Relaxed structures from a DFT study of F in place of O at the 180° domain wall on (100) in tetragonal PbTiO3

They can include metastable forms and reference structures, such as a clean host or a free molecule. Learned potentials proposed many of the starting structures, and made any amorphous part.

The defect with the wall at one place (FO107Pb36Ti36, charge +1), relaxed in r2SCAN+rVV10:
180
Lattice="8.2658 0 0 0 7.8106 0 0.0004 0.0001 35.1343" pbc="T T T"
Pb 4.105 0.192 0.012
Pb 8.237 0.192 0.012
O 2.046 1.876 0.001
O 6.179 1.87 0.002
Pb 4.101 4.097 0.013
Pb 8.238 4.098 0.012
O 2.046 5.773 0.002
O 6.18 5.779 0.002
O 0.083 1.924 1.923
O 4.216 1.925 1.923
Ti 1.894 2.01 1.948
Ti 6.027 2.01 1.948
O 0.083 5.83 1.923
O 4.216 5.829 1.923
Ti 1.894 5.916 1.948
Ti 6.027 5.915 1.948
O 2.156 3.884 1.968
O 6.289 3.883 1.964
O 2.156 7.789 1.962
O 6.288 7.789 1.967
Pb 3.776 0.037 3.904
Pb 7.909 0.037 3.904
O 2.192 1.927 3.909
O 6.325 1.93 3.909
Pb 3.776 3.942 3.904
Pb 7.91 3.942 3.904
O 2.192 5.837 3.909
O 6.324 5.833 3.909
O 0.101 1.938 5.861
O 4.234 1.938 5.861
Ti 1.873 1.963 5.855
Ti 6.006 1.963 5.855
O 2.197 3.895 5.86
O 6.329 3.895 5.864
O 0.101 5.843 5.861
O 4.234 5.843 5.861
Ti 1.873 5.868 5.856
Ti 6.006 5.868 5.854
O 2.196 7.8 5.865
O 6.33 7.8 5.861
Pb 3.777 0.036 7.797
Pb 7.911 0.036 7.796
O 2.195 1.933 7.813
O 6.328 1.929 7.813
Pb 3.777 3.941 7.797
Pb 7.911 3.941 7.797
O 2.195 5.832 7.813
O 6.328 5.836 7.813
O 0.089 1.926 9.801
O 4.221 1.926 9.801
Ti 1.899 2.01 9.764
Ti 6.031 2.009 9.762
O 2.165 3.885 9.766
O 6.297 3.885 9.759
O 0.089 5.832 9.801
O 4.221 5.833 9.8
Ti 1.899 5.915 9.765
Ti 6.031 5.915 9.762
O 2.165 7.79 9.755
O 6.3 7.79 9.762
Pb 4.079 0.186 11.684
Pb 8.211 0.187 11.68
O 2.063 1.865 11.718
O 6.197 1.875 11.716
Pb 4.087 4.092 11.688
Pb 8.212 4.092 11.684
O 2.064 5.789 11.718
O 6.196 5.776 11.716
O 4.006 1.922 13.649
O 8.14 1.919 13.65
Ti 2.194 2.003 13.649
Ti 6.328 2.003 13.647
O 4.006 5.821 13.649
Ti 2.194 5.905 13.649
Ti 6.328 5.909 13.648
O 1.937 3.88 13.683
O 6.071 3.879 13.69
O 8.14 5.826 13.65
O 1.944 7.785 13.707
O 6.069 7.785 13.688
Pb 0.308 0.029 15.573
Pb 4.427 0.029 15.581
O 1.89 1.942 15.634
O 6.018 1.924 15.625
Pb 0.308 3.933 15.581
Pb 4.428 3.934 15.58
O 1.892 5.816 15.634
O 6.018 5.831 15.625
Ti 2.208 1.946 17.568
O 3.977 1.934 17.578
Ti 6.312 1.95 17.551
O 8.095 1.934 17.592
O 1.87 3.891 17.617
O 6.019 3.891 17.589
O 3.977 5.843 17.578
O 8.095 5.842 17.592
Ti 2.208 5.856 17.568
Ti 6.312 5.856 17.551
O 1.865 7.797 17.567
O 6.018 7.796 17.592
Pb 0.229 3.904 19.418
Pb 0.207 7.808 19.385
O 1.859 1.896 19.543
O 6.013 1.935 19.529
Pb 4.451 3.899 19.519
O 6.013 5.843 19.53
O 1.858 5.883 19.543
Pb 4.429 7.805 19.526
O 3.923 1.934 21.474
Ti 6.362 1.935 21.472
O 8.129 1.9 21.474
Ti 2.161 2.038 21.47
O 1.89 3.893 21.475
O 6.029 3.892 21.474
Ti 2.161 5.748 21.471
O 3.923 5.848 21.474
Ti 6.362 5.854 21.472
O 8.129 5.883 21.474
F 1.907 7.798 21.473
O 6.001 7.797 21.474
O 1.856 1.898 23.405
O 6.01 1.937 23.418
Pb 4.446 3.894 23.421
O 6.01 5.845 23.418
O 1.856 5.886 23.405
Pb 4.425 7.8 23.416
Pb 0.227 3.895 23.521
Pb 0.203 7.8 23.556
O 1.864 3.893 25.333
Ti 2.202 1.937 25.372
O 3.97 1.937 25.364
Ti 6.307 1.942 25.392
O 8.088 1.938 25.352
O 6.012 3.892 25.36
Ti 2.202 5.849 25.373
O 3.97 5.847 25.364
Ti 6.307 5.847 25.392
O 8.088 5.846 25.351
O 1.859 7.798 25.383
O 6.013 7.798 25.357
O 6.007 1.937 27.323
O 1.879 1.952 27.316
O 1.88 5.83 27.316
O 6.006 5.844 27.323
Pb 0.301 3.899 27.357
Pb 4.421 3.9 27.359
Pb 0.3 7.805 27.365
Pb 4.422 7.805 27.358
O 3.977 1.938 29.276
O 8.11 1.938 29.276
Ti 2.205 1.951 29.289
Ti 6.338 1.95 29.294
O 1.882 3.892 29.275
O 6.014 3.892 29.269
O 3.976 5.841 29.276
O 8.11 5.843 29.276
Ti 2.205 5.854 29.289
Ti 6.338 5.855 29.294
O 1.885 7.797 29.259
O 6.014 7.797 29.271
O 1.891 1.922 31.226
O 6.024 1.928 31.227
O 1.891 5.838 31.226
O 6.023 5.832 31.227
Pb 0.306 0.029 31.252
Pb 4.439 0.028 31.252
Pb 0.306 3.934 31.252
Pb 4.438 3.934 31.252
O 4.004 1.921 33.211
O 8.137 1.922 33.211
Ti 2.193 2.005 33.198
Ti 6.325 2.006 33.199
O 1.934 3.881 33.162
O 6.066 3.881 33.168
O 4.004 5.828 33.211
O 8.137 5.827 33.211
Ti 2.193 5.911 33.198
Ti 6.326 5.91 33.2
O 1.932 7.787 33.171
O 6.066 7.786 33.166

The defect with the wall at one place (FO107Pb36Ti36, charge +1), relaxed in r2SCAN+rVV10:
180
Lattice="8.2658 0 0 0 7.8106 0 0.0004 0.0001 35.1343" pbc="T T T"
O 2.011 1.863 0.006
O 6.142 1.872 0.004
O 2.009 5.783 0.007
O 6.143 5.773 0.005
O 0.068 1.919 1.938
O 4.2 1.917 1.938
Ti 1.879 2.003 1.939
Ti 6.014 2.004 1.934
O 0.066 5.82 1.939
O 4.199 5.823 1.939
Ti 1.878 5.905 1.94
Ti 6.013 5.909 1.935
O 2.137 3.878 1.972
O 6.269 3.877 1.981
O 2.13 7.783 1.993
O 6.269 7.782 1.978
Pb 3.767 0.031 3.86
Pb 7.912 0.029 3.868
O 2.184 1.938 3.921
O 6.322 1.922 3.914
Pb 3.767 3.934 3.869
Pb 7.912 3.935 3.869
O 2.181 5.814 3.921
O 6.322 5.829 3.915
Ti 6.027 1.95 5.838
Ti 6.027 5.856 5.839
O 0.098 1.932 5.867
Ti 1.867 1.946 5.857
O 4.245 1.932 5.88
O 2.204 3.889 5.904
O 6.322 3.889 5.878
O 0.098 5.842 5.867
O 4.245 5.84 5.879
Ti 1.867 5.857 5.857
O 2.209 7.794 5.855
O 6.321 7.794 5.882
Pb 3.844 3.906 7.708
Pb 3.868 7.809 7.673
O 2.216 1.894 7.831
O 6.327 1.933 7.818
Pb 7.889 3.899 7.807
O 6.327 5.841 7.818
O 2.217 5.88 7.831
Pb 7.911 7.806 7.813
O 0.152 1.933 9.762
O 4.212 1.897 9.762
Ti 5.978 1.935 9.76
Ti 1.913 2.037 9.759
O 2.186 3.891 9.763
O 6.311 3.89 9.763
Ti 1.912 5.748 9.76
O 0.151 5.846 9.762
O 4.212 5.881 9.763
Ti 5.978 5.855 9.76
F 2.168 7.796 9.762
O 6.34 7.795 9.763
O 2.219 1.896 11.693
O 6.33 1.935 11.706
Pb 7.893 3.895 11.71
O 6.33 5.843 11.706
O 2.219 5.883 11.693
Pb 7.915 7.802 11.704
Pb 3.848 3.899 11.809
Pb 3.872 7.804 11.844
O 4.252 1.936 13.639
O 2.211 3.892 13.622
O 6.328 3.891 13.648
O 4.252 5.845 13.64
O 6.328 7.796 13.645
O 0.105 1.936 13.653
Ti 1.872 1.939 13.661
Ti 6.033 1.942 13.68
O 0.105 5.846 13.653
Ti 6.033 5.848 13.68
Ti 1.872 5.851 13.662
O 2.215 7.796 13.67
O 6.334 1.936 15.611
O 2.195 1.95 15.604
Pb 3.774 3.9 15.646
Pb 7.919 3.9 15.647
O 2.195 5.829 15.604
O 6.334 5.843 15.611
Pb 7.918 7.805 15.646
Pb 3.775 7.805 15.653
O 2.19 7.797 17.547
O 0.098 1.938 17.564
O 4.231 1.937 17.564
Ti 1.869 1.951 17.577
Ti 6.003 1.95 17.582
O 2.193 3.891 17.562
O 6.326 3.891 17.557
O 0.098 5.84 17.564
O 4.231 5.841 17.564
Ti 1.869 5.853 17.577
Ti 6.003 5.855 17.582
O 6.327 7.796 17.558
Pb 3.769 0.029 19.54
Pb 7.903 0.029 19.539
O 2.183 1.922 19.514
O 6.317 1.927 19.515
Pb 3.77 3.935 19.539
Pb 7.903 3.934 19.541
O 2.184 5.836 19.514
O 6.317 5.831 19.515
O 0.07 1.921 21.498
O 4.203 1.92 21.498
Ti 1.882 2.006 21.485
Ti 6.015 2.006 21.487
O 2.14 3.88 21.451
O 6.272 3.88 21.456
O 0.071 5.826 21.499
O 4.204 5.827 21.499
Ti 1.883 5.912 21.485
Ti 6.016 5.911 21.487
O 2.142 7.786 21.457
O 6.275 7.786 21.453
Pb 4.103 0.193 23.433
Pb 8.236 0.193 23.433
O 2.026 1.873 23.424
O 6.159 1.869 23.424
Pb 4.112 4.098 23.435
Pb 8.247 4.098 23.436
O 2.026 5.773 23.424
O 6.159 5.777 23.424
O 3.991 1.924 25.345
O 8.124 1.923 25.345
O 3.992 5.828 25.345
O 8.125 5.829 25.345
Ti 2.18 2.01 25.369
Ti 6.313 2.01 25.37
O 1.916 3.883 25.389
O 6.051 3.883 25.387
Ti 2.181 5.915 25.37
Ti 6.314 5.915 25.37
O 1.919 7.788 25.386
O 6.051 7.788 25.389
Pb 0.298 0.037 27.325
Pb 4.431 0.037 27.325
O 1.882 1.927 27.331
O 6.015 1.928 27.331
Pb 0.298 3.943 27.326
Pb 4.431 3.943 27.326
O 1.883 5.834 27.331
O 6.016 5.832 27.331
O 3.973 1.937 29.283
O 8.107 1.937 29.283
Ti 2.201 1.963 29.277
Ti 6.334 1.963 29.277
O 1.877 3.894 29.284
O 6.011 3.893 29.286
O 3.973 5.842 29.283
O 8.106 5.842 29.284
Ti 2.201 5.868 29.277
Ti 6.334 5.868 29.277
O 1.878 7.799 29.286
O 6.011 7.799 29.284
Pb 0.297 0.037 31.218
Pb 4.429 0.038 31.218
O 1.879 1.93 31.235
O 6.012 1.927 31.235
Pb 0.296 3.943 31.219
Pb 4.428 3.943 31.219
O 1.879 5.832 31.235
O 6.011 5.834 31.235
O 3.985 1.924 33.223
O 8.119 1.925 33.224
Ti 2.176 2.01 33.186
Ti 6.309 2.01 33.185
O 1.91 3.883 33.188
O 6.043 3.883 33.181
O 3.985 5.831 33.224
O 8.117 5.83 33.223
Ti 2.175 5.915 33.187
Ti 6.307 5.915 33.185
O 1.906 7.789 33.179
O 6.041 7.789 33.184
Pb 0.003 0.187 35.103
Pb 4.133 0.19 35.104
Pb 4.121 4.095 35.109
Pb 8.254 4.094 35.107

The defect with the wall at one place (FO107Pb36Ti36, charge +1), relaxed in r2SCAN+rVV10:
180
Lattice="8.2658 0 0 0 7.8106 0 0.0004 0.0001 35.1343" pbc="T T T"
O 2.013 1.872 0.005
O 6.146 1.875 0.005
O 2.013 5.783 0.005
O 6.146 5.78 0.005
O 0.063 1.924 1.933
O 4.196 1.924 1.933
Ti 1.875 2.009 1.938
Ti 6.008 2.009 1.938
O 0.063 5.828 1.933
O 4.195 5.828 1.933
Ti 1.875 5.914 1.939
Ti 6.008 5.914 1.938
O 2.131 3.883 1.974
O 6.263 3.883 1.977
O 2.13 7.789 1.981
O 6.264 7.789 1.976
Pb 3.764 0.038 3.88
Pb 7.897 0.037 3.88
O 2.177 1.933 3.916
O 6.309 1.929 3.915
Pb 3.764 3.942 3.879
Pb 7.897 3.943 3.879
O 2.176 5.83 3.916
O 6.31 5.835 3.915
Ti 1.864 1.961 5.846
Ti 5.998 1.962 5.844
Ti 1.865 5.867 5.845
Ti 5.997 5.866 5.845
O 0.091 1.939 5.867
O 4.225 1.939 5.87
O 2.186 3.896 5.882
O 6.32 3.896 5.874
O 0.092 5.845 5.868
O 4.224 5.845 5.868
O 2.188 7.801 5.869
O 6.32 7.801 5.875
Pb 3.774 0.029 7.77
Pb 7.906 0.027 7.771
O 2.191 1.924 7.822
O 6.327 1.935 7.819
Pb 3.772 3.934 7.771
Pb 7.906 3.934 7.773
O 2.193 5.85 7.823
O 6.325 5.838 7.819
O 0.097 1.933 9.816
O 4.227 1.931 9.806
Ti 1.901 2.001 9.762
Ti 6.029 2 9.755
O 2.183 3.89 9.762
O 6.313 3.89 9.775
O 0.097 5.835 9.813
O 4.225 5.84 9.811
Ti 1.902 5.904 9.762
Ti 6.027 5.903 9.756
O 2.178 7.795 9.8
O 6.317 7.794 9.772
Pb 8.148 0.155 11.637
Pb 8.159 4.069 11.65
Pb 4.006 0.151 11.657
O 2.111 1.918 11.725
O 6.227 1.882 11.718
Pb 3.995 4.047 11.652
O 2.098 5.76 11.726
O 6.235 5.797 11.717
Ti 6.311 1.998 13.637
Ti 6.308 5.904 13.639
O 4.027 1.917 13.671
O 8.141 1.917 13.681
Ti 2.216 1.992 13.665
O 1.958 3.878 13.739
O 6.099 3.878 13.704
O 4.028 5.835 13.663
O 8.139 5.813 13.682
Ti 2.217 5.905 13.664
O 1.945 7.785 13.663
O 6.109 7.784 13.709
Pb 0.213 0.05 15.458
Pb 0.236 3.962 15.483
Pb 4.447 0.03 15.617
O 1.893 1.871 15.644
O 6.043 1.921 15.634
Pb 4.47 3.928 15.606
O 6.043 5.827 15.633
O 1.889 5.871 15.643
O 3.942 1.926 17.569
Ti 6.385 1.943 17.562
O 8.153 1.893 17.569
Ti 2.177 2.04 17.556
O 1.914 3.891 17.576
O 6.049 3.887 17.58
Ti 2.181 5.75 17.559
O 3.944 5.845 17.569
Ti 6.383 5.862 17.562
O 8.15 5.877 17.57
F 1.926 7.793 17.581
O 6.023 7.794 17.578
O 1.869 1.896 19.504
O 6.026 1.933 19.518
Pb 4.463 3.895 19.506
O 6.025 5.843 19.518
O 1.87 5.882 19.505
Pb 4.441 7.804 19.5
Pb 0.246 3.901 19.604
Pb 0.22 7.806 19.64
O 1.874 3.893 21.436
Ti 2.212 1.938 21.461
O 3.98 1.937 21.462
Ti 6.318 1.941 21.482
O 8.099 1.937 21.452
O 6.022 3.892 21.463
O 3.98 5.847 21.464
Ti 6.318 5.847 21.48
O 8.098 5.846 21.451
Ti 2.213 5.85 21.461
O 1.869 7.798 21.483
O 6.022 7.797 21.461
O 6.012 1.94 23.422
O 1.885 1.954 23.415
Pb 0.306 3.896 23.441
Pb 4.426 3.896 23.441
O 1.885 5.833 23.415
O 6.012 5.846 23.422
Pb 0.304 7.801 23.45
Pb 4.427 7.8 23.441
Ti 2.206 1.945 25.376
O 3.976 1.943 25.371
Ti 6.338 1.943 25.381
O 8.109 1.942 25.371
O 1.882 3.895 25.377
O 6.014 3.894 25.372
Ti 2.206 5.847 25.376
O 3.976 5.846 25.371
Ti 6.338 5.848 25.381
O 8.109 5.846 25.371
O 1.885 7.8 25.362
O 6.014 7.8 25.373
O 1.884 1.937 27.326
O 6.016 1.942 27.328
Pb 0.301 3.901 27.333
Pb 4.433 3.901 27.333
O 6.016 5.846 27.328
O 1.884 5.851 27.326
Pb 0.301 7.806 27.334
Pb 4.433 7.806 27.333
O 3.975 1.941 29.285
O 8.108 1.941 29.285
Ti 2.204 1.953 29.282
Ti 6.337 1.952 29.283
O 1.881 3.896 29.277
O 6.014 3.896 29.281
O 3.975 5.846 29.285
O 8.108 5.847 29.285
Ti 2.204 5.858 29.282
Ti 6.337 5.858 29.283
O 1.88 7.801 29.282
O 6.013 7.801 29.28
Pb 0.298 0.03 31.226
Pb 4.43 0.03 31.226
O 1.881 1.934 31.233
O 6.014 1.931 31.233
Pb 0.298 3.936 31.226
Pb 4.431 3.936 31.226
O 1.881 5.835 31.233
O 6.014 5.838 31.233
O 3.986 1.927 33.221
O 8.119 1.928 33.221
Ti 2.176 2.01 33.189
Ti 6.31 2.01 33.189
O 1.911 3.886 33.181
O 6.044 3.886 33.178
O 3.986 5.833 33.221
O 8.119 5.833 33.221
Ti 2.176 5.915 33.189
Ti 6.31 5.915 33.189
O 1.911 7.791 33.176
O 6.044 7.791 33.179
Pb 4.117 0.192 35.116
Pb 8.249 0.191 35.117
Pb 4.117 4.097 35.117
Pb 8.251 4.097 35.117

The defect with the wall at one place (FO107Pb36Ti36, charge +1), relaxed in r2SCAN+rVV10:
180
Lattice="8.2658 0 0 0 7.8106 0 0.0004 0.0001 35.1343" pbc="T T T"
Pb 4.102 0.192 0
Pb 8.239 0.192 -0.002
O 2.032 1.871 0.002
O 6.166 1.874 0.002
Pb 4.102 4.097 0
Pb 8.237 4.097 -0.001
O 2.032 5.78 0.002
O 6.166 5.777 0.002
O 0.07 1.924 1.926
O 4.203 1.924 1.925
Ti 1.881 2.009 1.943
Ti 6.014 2.009 1.942
O 0.07 5.829 1.926
O 4.203 5.83 1.925
Ti 1.881 5.914 1.944
Ti 6.014 5.914 1.942
O 2.141 3.883 1.967
O 6.274 3.883 1.97
O 2.14 7.789 1.97
O 6.274 7.789 1.969
Pb 3.762 0.032 3.895
Pb 7.897 0.033 3.894
O 2.177 1.933 3.91
O 6.31 1.93 3.911
Pb 3.762 3.937 3.895
Pb 7.897 3.938 3.894
O 2.177 5.833 3.91
O 6.31 5.836 3.911
Ti 5.99 1.955 5.846
Ti 5.99 5.861 5.846
O 0.086 1.941 5.86
O 4.219 1.941 5.86
Ti 1.857 1.955 5.85
O 2.179 3.896 5.87
O 6.314 3.896 5.868
O 0.086 5.847 5.86
O 4.219 5.847 5.859
Ti 1.857 5.861 5.851
O 2.18 7.801 5.863
O 6.314 7.801 5.869
Pb 3.759 0.003 7.791
Pb 7.898 0.004 7.787
O 2.177 1.935 7.817
O 6.315 1.942 7.817
Pb 3.76 3.909 7.791
Pb 7.897 3.909 7.787
O 6.315 5.847 7.817
O 2.178 5.853 7.817
Ti 5.989 1.956 9.747
Ti 5.989 5.862 9.746
O 0.09 1.944 9.787
O 4.22 1.943 9.77
Ti 1.865 1.958 9.76
O 2.182 3.896 9.764
O 6.32 3.898 9.776
O 0.09 5.845 9.787
O 4.22 5.847 9.77
Ti 1.865 5.86 9.762
O 2.176 7.802 9.788
O 6.321 7.803 9.775
Pb 3.749 0.031 11.698
Pb 7.926 0.034 11.662
O 6.314 1.934 11.723
O 2.183 1.952 11.727
Pb 3.753 3.936 11.696
Pb 7.921 3.941 11.664
O 2.184 5.816 11.723
O 6.315 5.84 11.722
Ti 6.017 1.998 13.637
Ti 6.016 5.917 13.635
O 2.14 7.788 13.632
O 0.076 1.934 13.716
O 4.21 1.922 13.71
Ti 1.898 2.014 13.693
O 2.147 3.882 13.71
O 6.284 3.888 13.691
O 0.077 5.829 13.71
O 4.211 5.837 13.703
Ti 1.901 5.918 13.695
O 6.296 7.796 13.687
Pb 8.148 0.163 15.507
Pb 8.127 4.072 15.502
Pb 4.133 0.193 15.612
O 2.032 1.808 15.644
O 6.182 1.883 15.62
Pb 4.224 4.078 15.603
O 6.186 5.769 15.618
O 2.031 5.857 15.644
O 3.956 1.893 17.545
O 3.967 5.831 17.549
O 8.166 1.899 17.553
Ti 6.369 1.984 17.569
Ti 2.159 2.055 17.558
O 1.96 3.89 17.578
O 6.066 3.876 17.568
Ti 2.173 5.756 17.553
Ti 6.364 5.908 17.574
O 8.159 5.854 17.557
F 1.935 7.784 17.594
O 6.061 7.787 17.571
Pb 4.441 0.022 19.515
O 1.88 1.89 19.5
O 6.027 1.924 19.514
Pb 4.462 3.917 19.522
O 6.029 5.828 19.514
O 1.878 5.873 19.503
Pb 0.229 0.021 19.643
Pb 0.245 3.938 19.616
O 8.104 1.934 21.444
O 1.881 3.891 21.432
O 8.102 5.839 21.444
Ti 2.215 1.946 21.465
O 3.984 1.932 21.454
Ti 6.324 1.949 21.489
O 6.025 3.888 21.455
O 3.987 5.843 21.456
Ti 2.218 5.857 21.465
Ti 6.32 5.856 21.489
O 1.875 7.796 21.478
O 6.026 7.795 21.451
O 1.891 1.95 23.411
O 6.018 1.936 23.417
O 1.89 5.831 23.411
O 6.018 5.842 23.417
Pb 0.311 3.902 23.453
Pb 4.43 3.901 23.456
Pb 0.311 7.806 23.459
Pb 4.43 7.807 23.455
Ti 2.212 1.946 25.382
O 3.982 1.94 25.365
Ti 6.345 1.944 25.389
O 8.116 1.94 25.366
O 1.889 3.893 25.369
O 6.021 3.892 25.364
Ti 2.212 5.848 25.382
O 3.983 5.843 25.365
Ti 6.345 5.849 25.389
O 8.116 5.844 25.366
O 1.891 7.798 25.356
O 6.021 7.798 25.365
O 1.892 1.935 27.322
O 6.024 1.939 27.323
Pb 0.308 3.902 27.345
Pb 4.44 3.902 27.346
O 1.892 5.847 27.322
O 6.024 5.843 27.323
Pb 0.309 7.807 27.346
Pb 4.44 7.807 27.346
O 3.984 1.938 29.28
O 8.118 1.938 29.28
Ti 2.213 1.952 29.288
Ti 6.346 1.952 29.291
O 1.89 3.893 29.271
O 6.023 3.893 29.274
O 3.984 5.844 29.28
O 8.117 5.844 29.28
Ti 2.213 5.857 29.288
Ti 6.346 5.857 29.29
O 1.89 7.799 29.275
O 6.023 7.798 29.272
Pb 0.307 0.031 31.24
Pb 4.439 0.031 31.24
O 1.892 1.93 31.229
O 6.025 1.928 31.229
Pb 0.307 3.936 31.24
Pb 4.44 3.936 31.24
O 1.892 5.833 31.229
O 6.025 5.835 31.229
O 3.998 1.924 33.215
O 8.131 1.924 33.215
Ti 2.188 2.008 33.194
Ti 6.32 2.008 33.195
O 1.926 3.883 33.173
O 6.06 3.883 33.17
O 3.999 5.829 33.215
O 8.131 5.829 33.215
Ti 2.188 5.913 33.195
Ti 6.32 5.913 33.195
O 1.927 7.788 33.17
O 6.059 7.788 33.172

The defect with the wall at one place (FO107Pb36Ti36, charge +1), relaxed in r2SCAN+rVV10:
180
Lattice="8.2658 0 0 0 7.8106 0 0.0004 0.0001 35.1343" pbc="T T T"
Pb 4.099 0.192 0.009
Pb 8.235 0.192 0.008
O 2.047 1.871 0.001
O 6.18 1.873 0.001
Pb 4.099 4.097 0.009
Pb 8.235 4.097 0.007
O 2.047 5.779 0.001
O 6.18 5.777 0.001
O 0.079 1.924 1.922
O 4.212 1.924 1.922
Ti 1.89 2.008 1.945
Ti 6.023 2.008 1.944
O 0.079 5.829 1.922
O 4.212 5.829 1.922
Ti 1.89 5.913 1.945
Ti 6.023 5.913 1.944
O 2.152 3.883 1.964
O 6.285 3.883 1.967
O 2.152 7.788 1.967
O 6.285 7.788 1.965
Pb 3.769 0.03 3.902
Pb 7.903 0.03 3.902
O 2.185 1.93 3.909
O 6.318 1.928 3.909
Pb 3.769 3.935 3.902
Pb 7.903 3.935 3.901
O 2.185 5.833 3.909
O 6.318 5.835 3.909
Ti 5.995 1.952 5.849
Ti 5.995 5.857 5.849
O 0.092 1.938 5.857
O 4.224 1.938 5.857
Ti 1.863 1.951 5.852
O 2.186 3.893 5.866
O 6.319 3.893 5.863
O 0.092 5.844 5.857
O 4.224 5.844 5.857
Ti 1.863 5.857 5.852
O 2.186 7.799 5.862
O 6.319 7.798 5.864
O 2.183 1.935 7.816
O 6.317 1.939 7.814
Pb 3.767 3.901 7.796
Pb 7.901 3.901 7.795
O 2.183 5.848 7.816
O 6.317 5.843 7.814
Pb 3.766 7.806 7.795
Pb 7.901 7.806 7.795
O 0.092 1.94 9.772
Ti 1.862 1.945 9.757
O 4.224 1.94 9.771
Ti 5.995 1.944 9.751
O 2.185 3.893 9.768
O 6.32 3.892 9.773
O 0.092 5.843 9.772
Ti 1.862 5.847 9.758
O 4.224 5.844 9.771
Ti 5.995 5.849 9.751
O 2.183 7.798 9.781
O 6.32 7.798 9.772
O 6.322 1.936 11.72
O 2.183 1.95 11.727
Pb 3.762 3.9 11.688
Pb 7.909 3.899 11.686
O 2.183 5.831 11.726
O 6.322 5.842 11.72
Pb 3.762 7.804 11.682
Pb 7.909 7.805 11.687
O 0.088 1.932 13.683
Ti 1.858 1.945 13.675
O 4.235 1.934 13.694
Ti 6.016 1.947 13.651
O 2.193 3.891 13.705
O 6.313 3.889 13.682
O 0.086 5.843 13.681
O 4.236 5.84 13.693
Ti 1.855 5.856 13.675
Ti 6.018 5.854 13.651
O 2.198 7.796 13.658
O 6.313 7.794 13.685
Pb 3.844 0.018 15.496
Pb 3.827 3.933 15.525
Pb 7.897 0.019 15.626
O 2.192 1.889 15.637
O 6.312 1.923 15.624
Pb 7.875 3.916 15.62
O 6.31 5.829 15.623
O 2.195 5.875 15.634
F 2.138 7.784 17.545
O 0.115 1.892 17.592
O 4.172 1.901 17.583
Ti 5.969 1.983 17.57
Ti 1.912 2.053 17.581
O 2.111 3.889 17.556
O 6.271 3.876 17.567
O 0.105 5.832 17.588
Ti 1.899 5.755 17.586
O 4.178 5.852 17.581
Ti 5.972 5.907 17.565
O 6.272 7.786 17.567
Pb 8.21 0.195 19.531
O 2.039 1.811 19.493
O 6.154 1.883 19.518
Pb 8.118 4.082 19.539
O 6.152 5.768 19.519
O 2.039 5.852 19.494
Pb 4.192 0.163 19.634
Pb 4.21 4.071 19.637
O 3.996 1.934 21.422
O 8.128 1.923 21.426
Ti 2.174 2.015 21.447
O 1.926 3.882 21.429
O 6.053 3.888 21.448
O 3.996 5.83 21.427
O 8.126 5.836 21.433
Ti 2.172 5.919 21.445
O 6.042 7.796 21.45
Ti 6.321 2 21.501
Ti 6.321 5.918 21.504
O 1.93 7.788 21.501
Pb 0.324 0.032 23.444
O 6.025 1.933 23.414
O 1.889 1.95 23.41
Pb 0.319 3.938 23.446
O 1.889 5.817 23.414
O 6.024 5.841 23.415
Pb 4.413 0.036 23.48
Pb 4.417 3.942 23.476
O 3.983 1.944 25.35
O 8.12 1.942 25.367
Ti 2.209 1.959 25.38
Ti 6.351 1.957 25.392
O 1.892 3.896 25.371
O 6.021 3.897 25.359
O 3.984 5.845 25.351
O 8.119 5.847 25.367
Ti 2.209 5.86 25.379
Ti 6.35 5.862 25.393
O 1.898 7.802 25.35
O 6.018 7.803 25.363
O 1.898 1.936 27.32
O 6.026 1.943 27.32
O 6.026 5.846 27.32
O 1.897 5.852 27.32
Pb 0.315 0.004 27.351
Pb 4.442 0.005 27.354
Pb 0.314 3.91 27.351
Pb 4.443 3.91 27.354
O 3.99 1.941 29.277
O 8.123 1.94 29.277
Ti 2.219 1.955 29.29
Ti 6.352 1.956 29.294
O 1.897 3.896 29.267
O 6.028 3.896 29.27
O 3.99 5.846 29.277
O 8.122 5.847 29.277
Ti 2.219 5.861 29.289
Ti 6.351 5.861 29.294
O 1.896 7.801 29.273
O 6.028 7.801 29.267
Pb 0.314 0.033 31.246
Pb 4.445 0.034 31.248
O 1.899 1.931 31.227
O 6.033 1.929 31.227
Pb 0.314 3.939 31.246
Pb 4.445 3.939 31.247
O 1.9 5.834 31.227
O 6.033 5.836 31.227
O 4.008 1.924 33.211
O 8.14 1.924 33.212
Ti 2.196 2.008 33.196
Ti 6.329 2.008 33.198
O 1.937 3.883 33.169
O 6.07 3.883 33.166
O 4.008 5.829 33.211
O 8.14 5.829 33.212
Ti 2.196 5.914 33.196
Ti 6.329 5.914 33.198
O 1.938 7.788 33.167
O 6.07 7.788 33.168
